Relaxed structures: P63/mmc MoTe2(0001) on Pnma SnS(100)

8 cells of MoTe2(0001) on 5 of SnS(100), with [1-540] along [02-1]; the film is strained by +4.8% and −3.9% in the plane and −0.1% along its normal. The learned potential PET-MAD placed the film on the substrate, for up to three pairs of terminations. DFT then relaxed up to 6 Å on each side of the interface, with the rest of the substrate held and the rest of the film rigid, and the same atoms of each slab alone.

The strained slab of P63/mmc MoTe2(0001) alone (32 Mo and 64 Te atoms), relaxed in r2SCAN+rVV10:
96
Lattice="-7.9245 4.4259 0 -3.9622 -8.8518 0 0 0 38.4" pbc="T T F"
Te -4.452 -8.087 6.778
Te -5.442 -4.768 6.778
Te -8.909 -4.214 6.778
Te -2.966 -2.002 6.778
Te -6.433 -1.448 6.778
Te -9.9 -0.895 6.778
Te -3.956 1.318 6.778
Te -7.423 1.871 6.778
Mo -3.918 -6.081 8.562
Mo -7.385 -5.528 8.562
Mo -10.852 -4.975 8.562
Mo -4.909 -2.762 8.562
Mo -8.376 -2.209 8.562
Mo -2.433 0.004 8.562
Mo -5.899 0.557 8.562
Mo -9.366 1.111 8.562
Te -4.452 -8.086 10.348
Te -5.442 -4.767 10.348
Te -8.909 -4.214 10.348
Te -2.966 -2.001 10.348
Te -6.433 -1.448 10.348
Te -9.9 -0.894 10.348
Te -3.956 1.318 10.348
Te -7.423 1.872 10.348
Te -3.911 -6.066 13.854
Te -7.378 -5.513 13.854
Te -10.845 -4.96 13.854
Te -4.902 -2.747 13.854
Te -8.369 -2.193 13.854
Te -2.425 0.02 13.854
Te -5.892 0.573 13.854
Te -9.359 1.126 13.854
Mo -4.434 -8.073 15.647
Mo -5.425 -4.754 15.647
Mo -8.892 -4.201 15.647
Mo -2.949 -1.988 15.647
Mo -6.415 -1.435 15.647
Mo -9.882 -0.881 15.647
Mo -3.939 1.332 15.647
Mo -7.406 1.885 15.647
Te -3.909 -6.066 17.44
Te -7.376 -5.513 17.44
Te -10.843 -4.959 17.44
Te -4.899 -2.747 17.44
Te -8.366 -2.193 17.44
Te -2.423 0.02 17.44
Te -5.89 0.573 17.44
Te -9.357 1.126 17.44
Te -4.428 -8.076 20.966
Te -5.418 -4.756 20.966
Te -8.885 -4.203 20.966
Te -2.942 -1.99 20.966
Te -6.409 -1.437 20.966
Te -9.876 -0.884 20.966
Te -3.933 1.329 20.966
Te -7.4 1.883 20.966
Mo -3.902 -6.068 22.758
Mo -7.37 -5.515 22.758
Mo -10.836 -4.961 22.758
Mo -4.893 -2.748 22.758
Mo -8.36 -2.195 22.758
Mo -2.417 0.018 22.758
Mo -5.884 0.571 22.758
Mo -9.351 1.124 22.758
Te -4.429 -8.075 24.549
Te -5.42 -4.756 24.549
Te -8.887 -4.202 24.549
Te -2.943 -1.989 24.549
Te -6.41 -1.436 24.549
Te -9.877 -0.883 24.549
Te -3.934 1.33 24.549
Te -7.401 1.883 24.549
Te -3.894 -6.051 28.049
Te -7.361 -5.498 28.049
Te -10.828 -4.944 28.049
Te -4.885 -2.731 28.049
Te -8.352 -2.178 28.049
Te -2.409 0.035 28.049
Te -5.875 0.588 28.049
Te -9.342 1.141 28.049
Mo -4.418 -8.059 29.838
Mo -5.409 -4.739 29.838
Mo -8.875 -4.186 29.838
Mo -2.932 -1.973 29.838
Mo -6.399 -1.42 29.838
Mo -9.866 -0.867 29.838
Mo -3.923 1.346 29.838
Mo -7.39 1.9 29.838
Te -3.892 -6.052 31.626
Te -7.359 -5.498 31.626
Te -10.826 -4.945 31.626
Te -4.883 -2.732 31.626
Te -8.35 -2.179 31.626
Te -2.406 0.034 31.626
Te -5.873 0.587 31.626
Te -9.34 1.14 31.626
